Relaxed surfaces of CaNbO4 (P21/c)

Miller indices refer to the conventional cell with roughly a = 8.7 Å, b = 5.6 Å, c = 7.8 Å, beta = 123.4°. A slab's termination, or an adsorbate's site, needn't be the most stable one. Unless it was free, the lattice is the bulk crystal's, which may come from another functional.

A (11-2) slab (16 Ca, 16 Nb and 64 O atoms), relaxed in r2SCAN:
96
Lattice="9.636 0 0 0.6878 10.0627 0 0 0 27.0372" pbc="T T F"
O 6.356 5.297 7.035
O 3.131 7.052 7.636
O 1.087 2.582 7.76
O 2.484 0.374 8.023
O 10.159 9.168 8.012
O 6.982 9.612 8.246
Ca 4.636 8.736 8.381
Nb 0.713 0.576 8.534
O 5.707 2.448 8.485
Nb 5.689 5.202 8.633
O 8.452 1.636 8.716
Ca 9.115 3.98 8.731
Ca 3.486 2.386 8.877
O 3.76 4.72 8.859
O 0.658 6.031 9.041
Ca 8.508 7.963 8.991
Nb 2.518 6.269 9.107
Nb 6.72 1.077 9.187
O 1.256 2.683 9.207
O 5.786 6.94 9.307
O 7.156 4.579 9.662
O 4.626 0.588 10.086
O 2.968 7.845 10.11
O 1.007 0.203 10.388
O 8.395 9.671 10.557
O 4.854 9.458 10.662
O 6.583 2.14 11.084
O 9.062 3.784 11.108
O 3.284 2.782 11.26
O 2.539 5.468 11.276
O 8.154 7.172 11.427
Nb 7.244 3.806 11.538
Ca 0.944 2.116 11.653
O 5.344 4.829 11.71
Ca 5.84 7.388 11.729
Nb 2.536 8.949 11.693
Ca 10.031 5.838 12.05
O 7.709 6.024 12.215
O 0.853 8.325 12.175
Nb 3.62 4.3 12.254
Ca 4.568 1.03 12.377
Nb 8.667 9.461 12.413
O 2.246 0.429 12.69
O 3.806 7.939 12.72
O 6.876 9.469 12.848
O 8.633 1.05 12.983
O 1.469 3.843 13.149
O 7.521 3.611 13.404
O 4.503 2.943 13.633
O 0.919 2.711 13.888
O 3.391 5.503 14.054
O 5.836 7.147 14.189
O 9.778 6.125 14.347
O 8.906 8.678 14.317
Nb 4.045 7.156 14.624
Ca 7.456 5.523 14.66
O 4.315 0.53 14.823
Nb 8.404 2.254 14.784
O 2.222 8.291 14.862
Ca 1.993 0.715 14.987
O 6.68 1.725 15.327
Nb 0.54 7.667 15.344
Ca 6.871 9.228 15.308
Ca 1.444 4.438 15.384
Nb 4.78 2.748 15.5
O 4.557 9.444 15.61
O 9.485 1.086 15.761
O 8.74 3.772 15.777
O 2.962 2.769 15.929
O 5.441 4.414 15.953
O 7.858 7.159 16.375
O 4.317 6.945 16.48
O 1.381 6.35 16.65
O 9.744 8.771 16.927
O 7.398 5.965 16.951
O 4.868 1.975 17.375
O 6.926 9.676 17.73
O 1.132 3.871 17.83
Nb 9.506 0.284 17.93
Nb 5.304 5.476 17.85
O 1.73 0.522 17.996
Ca 4.203 8.654 18.046
O 8.264 1.833 18.178
Ca 8.538 4.167 18.16
Ca 2.909 2.573 18.306
O 3.572 4.917 18.321
Nb 6.335 1.352 18.404
Nb 1.675 5.978 18.503
O 6.317 4.106 18.552
Ca 8.076 7.88 18.656
O 5.73 7.005 18.791
O 9.54 6.18 19.015
O 2.553 7.448 19.025
O 1.301 3.972 19.277
O 9.581 9.564 19.401
O 5.668 1.257 20.002

A (30-4) slab (24 Ca, 24 Nb and 96 O atoms), relaxed in r2SCAN:
144
Lattice="5.5869 0 0 0 29.1944 0 0 0 25.29" pbc="T T F"
O 2.744 13.339 7.287
O 0.05 27.937 7.287
O 4.82 1.546 7.492
O 3.56 16.143 7.492
O 2.344 10.683 7.629
O 0.45 25.28 7.629
O 0.135 13.854 7.94
O 2.659 28.451 7.94
Ca 4.333 3.692 8.013
O 0.684 4.911 7.959
Ca 4.047 18.289 8.013
O 2.109 19.508 7.959
O 4.796 7.579 8.085
Ca 0.965 8.975 8.138
O 5.37 11.029 8.145
Nb 1.283 12.102 8.114
Nb 3.955 14.469 8.063
O 3.584 22.176 8.085
Ca 1.828 23.572 8.138
O 3.01 25.627 8.145
Nb 1.511 26.699 8.114
Nb 4.425 29.066 8.063
O 2.386 2.312 8.293
O 0.408 16.909 8.293
O 3.097 5.569 9.264
O 5.284 20.166 9.264
O 2.619 3.025 9.462
O 0.174 17.622 9.462
O 2.652 8.465 9.639
O 0.141 23.063 9.639
Nb 1.174 4.867 9.681
Nb 4.023 7.176 9.651
Ca 3.741 10.627 9.709
Nb 1.619 19.464 9.681
Nb 4.358 21.773 9.651
Ca 4.64 25.224 9.709
O 1.814 12.077 9.89
O 3.436 14.525 9.885
O 0.98 26.675 9.89
O 4.944 29.123 9.885
Ca 1.151 1.371 10.037
O 5.517 3.424 9.984
Ca 1.643 15.969 10.037
O 2.863 18.021 9.984
O 5.401 9.001 10.242
O 2.979 23.598 10.242
O 0.289 6.37 10.385
O 2.505 20.967 10.385
O 5.065 12.559 11.243
O 3.315 27.156 11.243
O 5.433 9.935 11.351
O 2.948 24.533 11.351
O 2.871 0.848 11.5
O 5.509 15.445 11.5
Ca 3.972 3.069 11.681
O 1.919 4.233 11.669
O 3.415 6.941 11.738
Ca 1.46 8.218 11.746
Ca 4.408 17.667 11.681
O 0.875 18.831 11.669
O 4.965 21.539 11.738
Ca 1.333 22.815 11.746
O 2.613 10.437 11.842
Nb 4.229 14.117 11.822
O 0.18 25.035 11.842
Nb 4.152 28.715 11.822
Nb 1.342 11.775 11.892
Nb 1.452 26.372 11.892
O 5.577 1.339 12.095
O 2.803 15.936 12.095
O 2.294 13.341 12.288
O 0.5 27.938 12.288
O 5.087 4.908 13.002
O 3.293 19.506 13.002
O 0.01 2.313 13.195
O 2.784 16.91 13.195
Nb 4.135 6.474 13.398
O 5.407 7.811 13.448
Nb 4.245 21.071 13.398
O 2.973 22.409 13.448
Nb 1.435 4.131 13.468
Ca 4.253 10.031 13.544
Nb 1.358 18.729 13.468
Ca 4.127 24.628 13.544
Ca 1.615 0.582 13.609
O 0.622 11.308 13.552
O 4.712 14.016 13.621
Ca 1.178 15.18 13.609
O 2.172 25.905 13.552
O 3.668 28.613 13.621
O 2.716 2.804 13.79
O 0.078 17.401 13.79
O 2.639 8.314 13.939
O 0.154 22.911 13.939
O 2.272 5.69 14.047
O 0.522 20.287 14.047
O 3.082 11.879 14.905
O 5.298 26.477 14.905
O 2.608 9.248 15.048
O 0.185 23.845 15.048
O 0.07 0.228 15.306
Ca 4.436 2.28 15.253
O 2.723 14.825 15.306
Ca 3.944 16.878 15.253
O 0.643 3.724 15.405
O 4.607 6.172 15.4
O 2.151 18.321 15.405
O 3.773 20.769 15.4
Ca 0.947 7.622 15.581
Nb 1.229 11.073 15.639
Nb 3.968 13.382 15.609
Ca 1.846 22.219 15.581
Nb 1.564 25.67 15.639
Nb 4.413 27.979 15.609
O 5.445 9.783 15.651
O 2.935 24.381 15.651
O 2.968 0.627 15.828
O 5.413 15.224 15.828
O 0.303 12.68 16.026
O 2.49 27.278 16.026
O 3.201 1.34 16.997
O 5.179 15.937 16.997
O 2.577 7.22 17.145
O 0.216 21.817 17.145
Nb 1.162 3.78 17.227
Nb 4.076 6.147 17.176
Ca 3.759 9.274 17.152
O 2.003 10.67 17.205
Nb 1.632 18.377 17.227
Nb 4.304 20.744 17.176
Ca 4.622 23.871 17.152
O 0.79 25.267 17.205
O 3.477 13.338 17.331
Ca 1.54 14.557 17.277
O 4.903 27.935 17.331
Ca 1.254 29.155 17.277
O 2.928 4.395 17.35
O 5.452 18.992 17.35
O 5.137 7.566 17.661
O 3.243 22.163 17.661
O 0.767 2.106 17.798
O 2.027 16.703 17.798
O 5.537 4.91 18.003
O 2.843 19.507 18.003
